Relaxed structures from a DFT study of these cases:
- tricarbonyl(trimethylenemethane)ruthenium adsorbed on a full inhibitor layer of butylphosphonic acid (bound by BuPO3H2 + OH* → PC4H10O3* + H2O; 3.4 per nm²) on amorphous TiO2 with 4.1 OH per nm²
- the reaction [C4H11O3P]* + Ru(tmm)(CO)3 → [C4H11O3P]Ru(tmm)(CO)2* + CO (Ru(tmm)(CO)3 = tricarbonyl(trimethylenemethane)ruthenium) at a full inhibitor layer of butylphosphonic acid (bound by BuPO3H2 + OH* → PC4H10O3* + H2O; 3.4 per nm²) on amorphous TiO2 with 4.1 OH per nm²
- the reaction Ru(tmm)(CO)3 → Ru(tmm)(CO)2* + CO (Ru(tmm)(CO)3 = tricarbonyl(trimethylenemethane)ruthenium) at a full inhibitor layer of butylphosphonic acid (bound by BuPO3H2 + OH* → PC4H10O3* + H2O; 3.4 per nm²) on amorphous TiO2 with 4.1 OH per nm²
- the reaction O-H* + Ru(tmm)(CO)3 → O-Ru(CO)3(tmm·H)* (Ru(tmm)(CO)3 = tricarbonyl(trimethylenemethane)ruthenium) at a full inhibitor layer of butylphosphonic acid (bound by BuPO3H2 + OH* → PC4H10O3* + H2O; 3.4 per nm²) on amorphous TiO2 with 4.1 OH per nm²
- tricarbonyl(trimethylenemethane)ruthenium adsorbed on a full inhibitor layer of butylphosphonic acid (bound by BuPO3H2 + OH* → PC4H10O3* + H2O; 3.4 per nm²), less one molecule per cell, on amorphous TiO2 with 4.1 OH per nm²
- the reaction [C4H10O3P]* + Ru(tmm)(CO)3 → [C4H10O3P]Ru(tmm)(CO)2* + CO (Ru(tmm)(CO)3 = tricarbonyl(trimethylenemethane)ruthenium) at a full inhibitor layer of butylphosphonic acid (bound by BuPO3H2 + OH* → PC4H10O3* + H2O; 3.4 per nm²), less one molecule per cell, on amorphous TiO2 with 4.1 OH per nm²
- the reaction O-H* + Ru(tmm)(CO)3 → O-Ru(CO)3(tmm·H)* (Ru(tmm)(CO)3 = tricarbonyl(trimethylenemethane)ruthenium) at a full inhibitor layer of butylphosphonic acid (bound by BuPO3H2 + OH* → PC4H10O3* + H2O; 3.4 per nm²), less one molecule per cell, on amorphous TiO2 with 4.1 OH per nm²
- the reaction Ru(tmm)(CO)3 → Ru(tmm)(CO)2* + CO (Ru(tmm)(CO)3 = tricarbonyl(trimethylenemethane)ruthenium) at a full inhibitor layer of butylphosphonic acid (bound by BuPO3H2 + OH* → PC4H10O3* + H2O; 3.4 per nm²), less one molecule per cell, on amorphous TiO2 with 4.1 OH per nm²

They can include metastable forms and reference structures, such as a clean host or a free molecule. Learned potentials proposed many of the starting structures, and made any amorphous part.

A slab (C27H57O88P5RuTi36), relaxed in r2SCAN+rVV10 with the first 47 atoms held:
214
Lattice="13 0 0 -6.5 11.2583 0 0 0 32.5" pbc="T T F"
O 7.145 3.862 6
O -3.152 5.491 6.403
O 4.19 3.112 6.476
O 3.922 0.177 6.751
Ti 8.773 4.061 6.781
O -2.293 8.465 6.923
O 9.6 2.466 7.042
Ti 5.65 3.967 7.07
Ti -2.344 6.75 7.476
Ti 3.905 1.723 7.724
O 5.365 5.664 7.66
Ti -2.189 10.043 7.885
O -0.652 6.258 7.987
Ti 9.406 1.253 8.396
O 8.118 4.448 8.43
O 4.618 8.38 8.356
O 4.009 11.092 8.418
O 5.609 2.754 8.466
O 7.615 0.843 8.588
O 2.293 1.978 8.579
O -0.467 9.516 8.633
O -3.709 9.711 8.83
Ti 5.281 6.845 9.042
O 4.681 0.531 9.054
O -3.212 6.684 9.059
O 7.301 7.459 9.077
O 1.489 4.777 9.332
O 6.505 10.214 9.358
Ti 4.756 9.804 9.48
Ti 6.247 1.338 9.596
Ti 8.244 5.801 9.605
Ti 0.101 5.889 9.558
Ti -5.105 9.102 9.731
O 9.809 2.031 9.945
O 3.756 6.204 9.909
Ti 1.299 1.832 10.098
Ti 0.307 9.35 10.187
O 2.165 9.78 10.227
O -0.526 1.768 10.281
O 6.402 5.481 10.282
O 0.693 7.411 10.531
Ti 2.87 4.807 10.566
O -1.097 5.112 10.661
O 4.293 3.589 10.766
O 5.373 8.192 10.752
O -0.17 11.157 10.923
O 1.778 0.325 10.963
O 6.814 2.59 11.107
Ti 10.982 1.426 11.222
O 8.912 5.053 11.156
O 4.403 10.717 11.243
O 1.804 3.099 11.326
Ti 5.8 4.251 11.436
O -4.417 8.787 11.436
O -1.317 8.964 11.354
Ti -2.442 4.935 11.843
Ti 2.694 10.098 11.886
O 1.954 5.53 12.095
O 10.709 3.052 12.164
O 8.943 0.671 12.268
O 4.654 5.679 12.284
Ti 1.549 7.321 12.264
O 3.158 8.191 12.334
Ti -2.846 8.576 12.265
Ti 5.101 7.582 12.399
O 0.977 9.325 12.415
O -2.436 6.775 12.502
Ti 2.244 0.085 12.726
Ti 7.604 1.835 12.672
Ti -0.648 10.393 12.779
O -2.616 10.509 12.849
O 6.84 7.068 12.956
O 11.833 1.168 13.225
Ti 1.836 3.412 13.201
O 6.365 0.765 13.441
O 6.112 3.996 13.372
O 5.531 9.138 13.416
O 2.259 1.676 13.521
O -5.446 10.406 13.684
O -2.167 4.79 13.789
O 0.537 6.924 13.824
O 8.336 2.927 13.904
O 0.209 3.605 13.918
Ti -1.525 3.009 13.963
H 0.419 5.984 14.039
O -3.734 8.216 14.016
Ti 7.382 8.448 13.954
Ti 4.639 5.112 14.093
O 3.131 4.143 14.247
Ti 5.447 10.854 14.161
O -0.743 9.341 14.322
Ti -2.899 6.477 14.395
O 4.356 6.903 14.477
O 3.78 10.655 14.76
Ti 7.403 4.243 14.874
O 8.589 5.558 15.017
H 5.86 0.95 15.36
H 3.239 1.08 15.407
Ti -0.016 8.109 15.44
O 1.725 8.816 15.424
O 5.848 5.236 15.547
O -1.65 7.04 15.462
O 10.868 2.681 15.621
O 6.83 8.018 15.638
H -2.405 10.082 15.932
O 6.269 11.112 15.873
Ti 5.329 7.123 16.073
Ti 2.998 9.739 16.263
H -4.122 10.109 16.276
C 3.332 0.791 16.455
C 5.866 0.894 16.451
O 7.301 3.21 16.47
O 0.777 6.238 16.502
O 8.609 1.076 16.55
O 4.215 8.505 16.624
C -3.161 10.532 16.575
H -2.081 4.968 16.722
H -0.501 11.097 16.703
H 4.518 2.538 16.843
O 0.648 3.795 16.937
H 2.448 6.016 16.934
H 2.45 1.217 16.952
C 4.571 1.462 17.039
P 7.306 1.765 16.988
O 3.393 5.728 17.085
Ti 10.327 1.833 17.176
O -0.239 8.783 17.213
P 12.314 0.077 17.325
H 0.185 2.985 17.264
H 8.918 6.381 17.35
P 0.175 5.199 17.435
O 4.272 11.099 17.432
H -2.952 10.211 17.602
O -0.649 1.573 17.693
C -1.586 5.197 17.665
H -1.872 7.342 17.8
H 6.82 9.319 17.876
O 1.899 9.934 17.891
O 5.5 6.544 17.957
H 4.584 1.338 18.125
H -5.17 10.709 18.172
H -1.752 4.34 18.326
C -2.172 6.442 18.333
C 6.827 10.306 18.349
P 4.189 5.928 18.446
C 9.305 6.389 18.374
P 0.718 9.094 18.404
O 7.164 1.801 18.55
O 9.797 2.755 18.487
H 5.278 3.866 18.581
H 2.924 3.102 18.679
H -3.973 8.512 18.652
H 8.972 5.449 18.827
O 0.775 5.359 18.876
H 7.942 2.199 19.001
H -0.775 10.831 18.954
H 0.838 6.339 19.103
H 7.635 7.531 19.135
C -4.275 7.574 19.126
O 1.224 7.84 19.102
C 4.565 4.383 19.231
H 2.558 7.342 19.23
H -1.775 6.523 19.349
O 3.422 6.794 19.45
C -0.323 10.022 19.533
H 2.604 0.79 19.582
C 3.384 3.484 19.597
H 4.484 9.523 19.695
H 5.675 8.256 19.775
H -1.134 9.325 19.783
C 6.532 10.213 19.848
H -0.59 2.18 19.931
H 10.602 0.387 19.968
H 4.773 1.914 20.116
H 2.607 4.063 20.102
H 5.129 4.672 20.126
H -3.927 7.596 20.161
C 5.417 9.233 20.19
H -5.547 9.873 20.333
H 6.325 11.202 20.263
H 7.575 0.058 20.535
C 3.829 2.325 20.489
C 2.779 1.227 20.571
Ru 9.793 2.993 20.689
C 0.312 10.581 20.806
C 10.262 0.827 20.897
H 1.823 1.614 20.93
C -1.002 2.542 20.864
C 7.972 2.991 21.141
C 10.017 4.82 21.077
H 3.087 0.422 21.241
H 1.827 9.136 21.334
H -0.467 11.143 21.334
H -0.442 3.314 21.376
H 9.544 0.241 21.454
H 4.057 2.709 21.487
C 11.118 1.715 21.618
O 6.914 2.996 21.609
O -2.77 5.848 21.555
C 6.72 6.101 21.727
C 5.205 9.11 21.691
H 0.214 8.685 21.825
C 0.899 9.537 21.752
H 4.455 8.35 21.92
H 4.874 10.055 22.125
H 6.134 8.829 22.193
C 10.43 2.42 22.673
O 7.294 6.179 22.693
C 1.152 10.104 23.143
H 1.807 10.978 23.106
H 9.675 1.89 23.243
H 10.963 3.191 23.217
H 0.217 10.423 23.61
H 1.621 9.367 23.796

A slab (C26H57O87P5RuTi36), relaxed in r2SCAN+rVV10 with the first 47 atoms held:
212
Lattice="13 0 0 -6.5 11.2583 0 0 0 32.5" pbc="T T F"
O 7.145 3.862 6
O -3.152 5.491 6.403
O 4.19 3.112 6.476
O 3.922 0.177 6.751
Ti 8.773 4.061 6.781
O -2.293 8.465 6.923
O 9.6 2.466 7.042
Ti 5.65 3.967 7.07
Ti -2.344 6.75 7.476
Ti 3.905 1.723 7.724
O 5.365 5.664 7.66
Ti -2.189 10.043 7.885
O -0.652 6.258 7.987
Ti 9.406 1.253 8.396
O 8.118 4.448 8.43
O 4.618 8.38 8.356
O 4.009 11.092 8.418
O 5.609 2.754 8.466
O 7.615 0.843 8.588
O 2.293 1.978 8.579
O -0.467 9.516 8.633
O -3.709 9.711 8.83
Ti 5.281 6.845 9.042
O 4.681 0.531 9.054
O -3.212 6.684 9.059
O 7.301 7.459 9.077
O 1.489 4.777 9.332
O 6.505 10.214 9.358
Ti 4.756 9.804 9.48
Ti 6.247 1.338 9.596
Ti 8.244 5.801 9.605
Ti 0.101 5.889 9.558
Ti -5.105 9.102 9.731
O 9.809 2.031 9.945
O 3.756 6.204 9.909
Ti 1.299 1.832 10.098
Ti 0.307 9.35 10.187
O 2.165 9.78 10.227
O -0.526 1.768 10.281
O 6.402 5.481 10.282
O 0.693 7.411 10.531
Ti 2.87 4.807 10.566
O -1.097 5.112 10.661
O 4.293 3.589 10.766
O 5.373 8.192 10.752
O -0.17 11.157 10.923
O 1.778 0.325 10.963
O 6.815 2.59 11.107
Ti 10.982 1.426 11.222
O 8.913 5.054 11.156
O 4.402 10.718 11.242
O 1.803 3.099 11.326
Ti 5.8 4.25 11.436
O -4.418 8.788 11.437
O -1.316 8.963 11.354
Ti -2.441 4.935 11.844
Ti 2.694 10.097 11.886
O 1.954 5.53 12.096
O 10.709 3.053 12.166
O 8.942 0.671 12.269
O 4.654 5.677 12.284
Ti 1.548 7.321 12.265
O 3.158 8.191 12.335
Ti -2.845 8.576 12.264
Ti 5.101 7.581 12.398
O 0.978 9.324 12.416
O -2.434 6.776 12.503
Ti 2.245 0.084 12.725
Ti 7.603 1.836 12.673
Ti -0.647 10.393 12.779
O -2.615 10.507 12.848
O 6.84 7.066 12.954
O 11.831 1.167 13.224
Ti 1.836 3.41 13.202
O 6.365 0.766 13.442
O 6.113 3.993 13.371
O 5.533 9.138 13.414
O 2.262 1.675 13.52
O -5.446 10.405 13.682
O -2.163 4.791 13.791
O 0.537 6.924 13.826
O 8.338 2.927 13.903
O 0.21 3.601 13.921
Ti -1.526 3.009 13.965
H 0.422 5.985 14.043
O -3.732 8.216 14.016
Ti 7.384 8.448 13.951
Ti 4.639 5.11 14.092
O 3.131 4.142 14.247
Ti 5.45 10.854 14.16
O -0.742 9.343 14.323
Ti -2.896 6.479 14.396
O 4.357 6.902 14.477
O 3.783 10.651 14.761
Ti 7.407 4.244 14.872
O 8.591 5.56 15.014
H 5.853 0.971 15.364
H 3.234 1.109 15.418
Ti -0.016 8.112 15.443
O 1.726 8.814 15.426
O 5.85 5.236 15.544
O -1.65 7.042 15.466
O 10.864 2.682 15.623
O 6.832 8.02 15.636
H -2.404 10.106 15.918
O 6.274 11.124 15.867
Ti 5.334 7.12 16.069
Ti 3.003 9.734 16.264
H -4.121 10.129 16.261
C 3.33 0.81 16.462
C 5.863 0.908 16.454
O 7.308 3.218 16.472
O 0.776 6.238 16.508
O 8.607 1.078 16.555
O 4.216 8.498 16.625
C -3.161 10.549 16.566
H -2.077 4.967 16.724
H -0.505 11.11 16.699
H 4.519 2.553 16.863
O 0.654 3.795 16.945
H 2.446 6.002 16.933
H 2.45 1.229 16.967
P 7.307 1.774 16.992
C 4.571 1.474 17.05
O 3.387 5.705 17.088
Ti 10.327 1.831 17.18
O -0.24 8.791 17.215
P 12.321 0.085 17.32
H 0.188 2.984 17.268
H 8.926 6.372 17.343
P 0.176 5.198 17.441
O 4.28 11.099 17.429
H -2.952 10.217 17.589
O -0.647 1.58 17.692
C -1.584 5.191 17.67
H -1.866 7.336 17.822
H 6.864 9.34 17.85
O 1.906 9.932 17.891
O 5.495 6.534 17.952
H 4.585 1.341 18.135
H -5.158 10.747 18.174
H -1.751 4.33 18.326
C -2.173 6.431 18.344
C 6.847 10.32 18.338
P 4.179 5.931 18.445
C 9.304 6.378 18.372
P 0.718 9.101 18.405
O 9.798 2.745 18.496
O 7.163 1.813 18.553
H 5.283 3.876 18.632
H -3.986 8.499 18.646
H 2.916 3.126 18.708
H 8.97 5.435 18.819
O 0.774 5.361 18.883
H 7.948 2.2 19.006
H -0.751 10.857 18.951
H 0.831 6.34 19.111
H 7.627 7.513 19.129
C -4.284 7.56 19.122
O 1.215 7.847 19.109
H 2.538 7.355 19.22
C 4.559 4.4 19.263
H -1.785 6.501 19.365
O 3.414 6.813 19.433
C -0.311 10.044 19.532
H 2.552 0.833 19.607
C 3.378 3.501 19.628
H 5.643 8.268 19.64
H 4.479 9.558 19.691
H -1.131 9.36 19.786
C 6.544 10.193 19.832
H -0.568 2.211 19.933
H 10.66 0.392 19.979
H 4.758 1.916 20.122
H 2.604 4.078 20.138
C 5.419 9.214 20.135
H 5.108 4.705 20.163
H -3.937 7.585 20.157
H -5.54 9.834 20.311
H 6.343 11.174 20.272
H 7.628 0.044 20.525
C 3.822 2.334 20.509
C 2.763 1.246 20.599
Ru 9.799 2.98 20.701
C 0.337 10.599 20.801
C 10.316 0.819 20.911
C -0.986 2.57 20.866
H 1.823 1.635 20.997
C 9.96 4.811 21.094
H 3.083 0.423 21.241
C 7.979 2.962 21.16
H -0.424 11.196 21.316
H -0.437 3.354 21.374
H 1.795 9.107 21.362
H 9.614 0.215 21.47
H 4.066 2.711 21.507
C 11.154 1.728 21.625
O 6.923 2.973 21.629
O -2.882 5.845 21.581
C 5.244 8.978 21.628
H 4.431 8.275 21.82
H 0.161 8.724 21.847
C 0.879 9.548 21.767
H 6.157 8.561 22.063
H 5.021 9.908 22.155
C 10.457 2.421 22.682
C 1.143 10.128 23.15
H 1.842 10.967 23.106
H 10.978 3.203 23.222
H 9.715 1.877 23.255
H 0.22 10.503 23.598
H 1.566 9.381 23.823

A slab (C20H51O85P5Ti36), relaxed in r2SCAN+rVV10 with the first 47 atoms held:
197
Lattice="13 0 0 -6.5 11.2583 0 0 0 30" pbc="T T F"
O 7.145 3.862 6
O -3.152 5.491 6.403
O 4.19 3.112 6.476
O 3.922 0.177 6.751
Ti 8.773 4.061 6.781
O -2.293 8.465 6.923
O 9.6 2.466 7.042
Ti 5.65 3.967 7.07
Ti -2.344 6.75 7.475
Ti 3.905 1.723 7.724
O 5.365 5.664 7.66
Ti -2.189 10.043 7.885
O -0.652 6.258 7.987
Ti 9.406 1.253 8.396
O 8.118 4.448 8.43
O 4.618 8.38 8.356
O 4.009 11.092 8.418
O 5.609 2.754 8.466
O 7.615 0.843 8.588
O 2.293 1.978 8.579
O -0.467 9.516 8.633
O -3.709 9.711 8.83
Ti 5.281 6.845 9.042
O 4.681 0.531 9.054
O -3.212 6.684 9.059
O 7.301 7.459 9.077
O 1.489 4.777 9.332
O 6.505 10.214 9.357
Ti 4.756 9.804 9.48
Ti 6.247 1.338 9.596
Ti 8.244 5.801 9.605
Ti 0.101 5.889 9.558
Ti -5.105 9.102 9.731
O 9.809 2.031 9.945
O 3.756 6.204 9.909
Ti 1.299 1.832 10.098
Ti 0.307 9.35 10.187
O 2.165 9.78 10.227
O -0.526 1.768 10.281
O 6.402 5.481 10.282
O 0.693 7.411 10.531
Ti 2.87 4.807 10.566
O -1.097 5.112 10.661
O 4.293 3.589 10.766
O 5.373 8.192 10.752
O -0.17 11.157 10.923
O 1.778 0.325 10.963
O 6.788 2.573 11.109
O 8.885 5.013 11.14
Ti 10.99 1.417 11.199
O 1.824 3.083 11.338
O -1.358 8.969 11.348
O 4.372 10.72 11.259
Ti 5.818 4.259 11.438
O -4.443 8.81 11.446
Ti -2.462 4.948 11.816
Ti 2.665 10.116 11.915
O 10.703 3.059 12.127
O 2.002 5.539 12.103
O 8.809 0.699 12.19
O 4.72 5.647 12.306
Ti 1.531 7.309 12.274
O 3.134 8.19 12.346
Ti -2.888 8.579 12.293
Ti 5.091 7.582 12.405
O 0.946 9.318 12.417
O -2.539 6.768 12.474
Ti 2.199 0.094 12.747
Ti 7.48 1.803 12.696
Ti -0.699 10.344 12.738
O -2.668 10.512 12.853
O 6.83 7.133 12.956
O 11.914 1.178 13.099
Ti 1.959 3.395 13.209
O 6.252 0.732 13.424
O 6.315 3.999 13.367
O 5.461 9.145 13.46
O 2.303 1.659 13.593
O -2.124 4.797 13.747
O -5.507 10.443 13.722
Ti -1.377 3.035 13.807
O 0.408 6.836 13.755
O 0.333 3.704 13.864
H 0.33 5.881 13.932
O -3.778 8.214 14.037
Ti 7.344 8.504 13.988
O 8.384 2.62 14.131
Ti 4.79 5.068 14.117
Ti 5.275 10.886 14.1
O 3.282 4.115 14.232
O -0.885 9.205 14.241
Ti -3.002 6.425 14.374
O 4.387 6.856 14.442
O 3.474 10.76 14.387
O 8.546 5.473 14.954
Ti 7.352 4.115 15.126
H 4.658 0.143 15.31
O 10.891 2.491 15.322
O 1.588 8.71 15.289
Ti -0.186 7.98 15.373
O -1.792 6.965 15.521
O 5.929 5.26 15.634
Ti 9.191 1.91 15.736
O 6.035 2.622 15.684
O 6.794 8.057 15.662
O 7.624 0.631 15.936
H -4.341 11.178 15.929
O 5.805 11.21 15.856
Ti 5.22 7.282 16.045
Ti 2.748 9.815 15.995
O 4.168 8.785 16.31
C 4.882 0.295 16.368
P 6.319 1.328 16.417
O 0.637 6.088 16.426
H 3.459 1.901 16.625
O 8.44 3.246 16.572
H -2.168 4.83 16.655
O 0.574 3.597 16.827
H 2.235 6.137 16.8
H -1.367 10.578 16.782
O 10.088 0.48 16.899
C 2.443 0.036 16.979
O 3.233 6.099 16.961
C 3.678 0.928 17.075
H -3.107 9.33 17.116
P 11.641 0.421 17.206
H 0.013 2.784 17.152
O -0.331 8.683 17.171
P 0.108 4.979 17.334
H 1.611 0.562 17.457
C -1.657 4.901 17.616
H 8.787 6.087 17.627
H -4.794 9.343 17.581
C -3.873 9.925 17.621
O -0.796 1.707 17.709
O 1.897 9.747 17.76
O 5.334 6.727 17.92
O 6.505 1.647 17.974
H 6.096 9.667 18.027
H 3.918 1.106 18.129
H 7.195 2.323 18.079
H 4.511 3.828 18.072
H -1.793 3.926 18.1
H -1.994 6.992 18.081
P 3.996 6.112 18.349
P 0.671 9.002 18.311
C 5.385 10.386 18.442
C -2.245 6.009 18.49
C 9.238 5.884 18.605
H 4.443 9.846 18.565
H -3.579 10.025 18.672
H 8.98 4.845 18.844
O 0.767 5.164 18.759
C 4.257 4.453 18.934
H 0.762 6.129 19.002
H -0.803 10.757 18.955
O 1.082 7.728 19.051
H 2.311 7.383 19.244
H 3.302 4.102 19.336
O 3.308 6.938 19.427
H 6.334 4.55 19.487
H -1.796 5.951 19.488
H -4.051 7.852 19.461
C -0.166 10.055 19.497
H 7.56 6.784 19.647
H 0.335 0.165 19.662
C 8.651 6.819 19.652
H 7.848 0.287 19.814
C 5.879 10.906 19.79
C 5.37 4.419 19.99
H 5.384 2.271 20.134
H -0.824 9.394 20.07
H 11.682 0.397 20.181
H 6.719 9.021 20.384
C 0.786 10.827 20.418
H 2.457 9.469 20.541
H 5.269 5.27 20.674
H 8.997 6.553 20.655
C 5.378 3.132 20.808
C 6.031 9.769 20.794
H 5.067 9.26 20.912
H 6.673 0.156 21.108
H 7.514 3.042 21.177
C 1.764 9.974 21.22
H 4.449 3.074 21.386
H 9.611 0.346 21.699
C 6.579 3.074 21.743
H 1.221 9.182 21.746
H -5.485 10.73 22.048
C 6.536 10.253 22.145
C 2.556 10.814 22.212
H 6.551 2.193 22.385
H 6.616 3.955 22.388
H 5.854 10.989 22.578
H 3.276 10.207 22.764
H 8.396 0.036 22.939
H 6.635 9.431 22.856

A slab (C20H51O85P5Ti36), relaxed in r2SCAN+rVV10 with the first 47 atoms held:
197
Lattice="13 0 0 -6.5 11.2583 0 0 0 30" pbc="T T F"
O 7.145 3.862 6
O -3.152 5.491 6.403
O 4.19 3.112 6.476
O 3.922 0.177 6.751
Ti 8.773 4.061 6.781
O -2.293 8.465 6.923
O 9.6 2.466 7.042
Ti 5.65 3.967 7.069
Ti -2.344 6.75 7.476
Ti 3.905 1.723 7.724
O 5.365 5.664 7.66
Ti -2.189 10.043 7.885
O -0.652 6.258 7.987
Ti 9.406 1.253 8.396
O 8.118 4.448 8.43
O 4.618 8.38 8.356
O 4.009 11.092 8.418
O 5.609 2.754 8.466
O 7.615 0.843 8.588
O 2.293 1.978 8.579
O -0.467 9.516 8.633
O -3.709 9.711 8.83
Ti 5.281 6.845 9.042
O 4.681 0.531 9.054
O -3.212 6.684 9.059
O 7.301 7.459 9.077
O 1.489 4.777 9.332
O 6.505 10.214 9.357
Ti 4.756 9.804 9.48
Ti 6.247 1.338 9.596
Ti 8.244 5.801 9.605
Ti 0.101 5.889 9.558
Ti -5.105 9.102 9.731
O 9.809 2.031 9.945
O 3.756 6.204 9.909
Ti 1.299 1.832 10.098
Ti 0.307 9.35 10.187
O 2.165 9.78 10.227
O -0.526 1.768 10.281
O 6.402 5.481 10.282
O 0.693 7.411 10.531
Ti 2.87 4.807 10.566
O -1.097 5.112 10.661
O 4.293 3.589 10.766
O 5.373 8.192 10.752
O -0.17 11.157 10.923
O 1.778 0.325 10.963
O 6.79 2.571 11.112
O 8.884 5.011 11.141
Ti 10.991 1.416 11.199
O 1.825 3.085 11.336
O -1.36 8.97 11.346
O 4.368 10.722 11.257
Ti 5.821 4.255 11.437
O -4.439 8.814 11.445
Ti -2.462 4.949 11.817
Ti 2.66 10.121 11.91
O 10.707 3.06 12.126
O 2.01 5.54 12.105
O 8.807 0.699 12.202
O 4.737 5.652 12.309
Ti 1.535 7.311 12.271
O 3.134 8.195 12.346
Ti -2.886 8.581 12.296
Ti 5.091 7.593 12.41
O 0.945 9.318 12.416
O -2.54 6.769 12.475
Ti 2.197 0.094 12.746
Ti 7.478 1.811 12.709
Ti -0.7 10.348 12.737
O -2.669 10.518 12.85
O 6.83 7.15 12.961
O 11.912 1.176 13.101
Ti 1.964 3.397 13.205
O 6.253 0.735 13.431
O 6.32 3.979 13.371
O 5.448 9.161 13.473
O 2.3 1.661 13.589
O -2.128 4.795 13.749
O -5.508 10.446 13.727
Ti -1.371 3.039 13.805
O 0.421 6.84 13.758
O 0.336 3.713 13.853
H 0.344 5.885 13.936
O -3.786 8.215 14.04
Ti 7.338 8.514 14.002
O 8.395 2.614 14.147
Ti 4.8 5.064 14.117
Ti 5.276 10.901 14.127
O 3.295 4.107 14.227
O -0.895 9.203 14.229
Ti -3.009 6.425 14.374
O 4.379 6.854 14.442
O 3.481 10.796 14.451
O 8.547 5.469 14.967
Ti 7.364 4.104 15.141
H 4.707 0.144 15.347
O 10.913 2.482 15.325
O 1.569 8.746 15.311
Ti -0.188 7.984 15.368
O -1.798 6.97 15.512
O 5.933 5.255 15.63
Ti 9.221 1.898 15.747
O 6.07 2.618 15.733
O 6.771 8.064 15.671
H 2.188 0.089 15.861
O 5.837 11.252 15.873
O 7.657 0.622 15.954
Ti 5.198 7.284 16.043
Ti 2.73 9.84 16.044
O 4.132 8.778 16.348
C 4.92 0.304 16.407
O 0.621 6.114 16.428
P 6.362 1.322 16.459
O 8.475 3.237 16.581
H 3.552 1.959 16.665
H -2.197 4.847 16.662
O 0.537 3.624 16.807
H 2.232 6.13 16.788
H -1.353 10.588 16.835
C 2.458 0.123 16.921
O 3.227 6.06 16.946
H -3.164 9.381 16.923
O 10.118 0.463 16.953
C 3.719 0.965 17.091
P 11.678 0.453 17.229
H -0.021 2.81 17.153
O -0.371 8.679 17.162
P 0.083 5.002 17.329
H 1.638 0.646 17.42
H -4.851 9.423 17.397
C -3.908 9.967 17.469
C -1.683 4.935 17.62
H 8.757 6.09 17.622
O -0.817 1.766 17.727
O 1.823 9.781 17.791
O 5.315 6.728 17.915
O 6.568 1.628 18.016
H -2.03 7.032 18.047
H 5.587 9.478 17.983
H 7.274 2.287 18.121
H 4.579 3.842 18.148
H -1.814 3.968 18.12
H 3.93 1.1 18.159
P 3.973 6.117 18.342
P 0.608 9.005 18.315
C -2.271 6.056 18.477
H -3.608 9.989 18.522
C 5.576 10.46 18.451
C 9.212 5.928 18.605
H 6.605 10.697 18.738
O 0.747 5.165 18.755
H 8.958 4.898 18.887
C 4.26 4.482 18.976
H 0.737 6.124 19.013
O 1.047 7.734 19.051
H -0.68 10.881 19.07
H 2.25 7.407 19.21
H 3.303 4.104 19.35
O 3.269 6.958 19.391
H -4.084 7.929 19.376
H 3.667 10.147 19.398
H -1.817 6.02 19.474
C -0.293 9.968 19.524
H 6.297 4.745 19.62
H 7.535 6.868 19.618
C 8.626 6.904 19.615
C 4.68 10.44 19.689
H -1.151 9.345 19.803
H 11.112 0.184 20.126
C 5.324 4.543 20.08
H 5.374 8.488 20.237
H 5.563 2.414 20.257
H 1.35 10.993 20.471
H 8.979 6.684 20.627
H 5.121 5.39 20.746
C 5.222 9.457 20.723
C 0.564 10.283 20.75
C 5.402 3.274 20.916
H 1.071 9.372 21.08
H 6.209 9.795 21.058
H 4.44 3.11 21.412
H 7.493 3.443 21.468
H 5.755 0.507 21.601
H 3.33 8.889 21.596
C 4.295 9.286 21.917
C -0.249 10.84 21.911
C 6.515 3.367 21.951
H -1.048 10.133 22.159
H 4.115 10.239 22.422
H 6.533 2.497 22.607
H 6.388 4.254 22.576
H 4.712 8.591 22.649
H 7.922 0.529 22.919
C 0.613 11.087 23.141
H 1.072 10.158 23.486
H 6.53 0.24 23.967
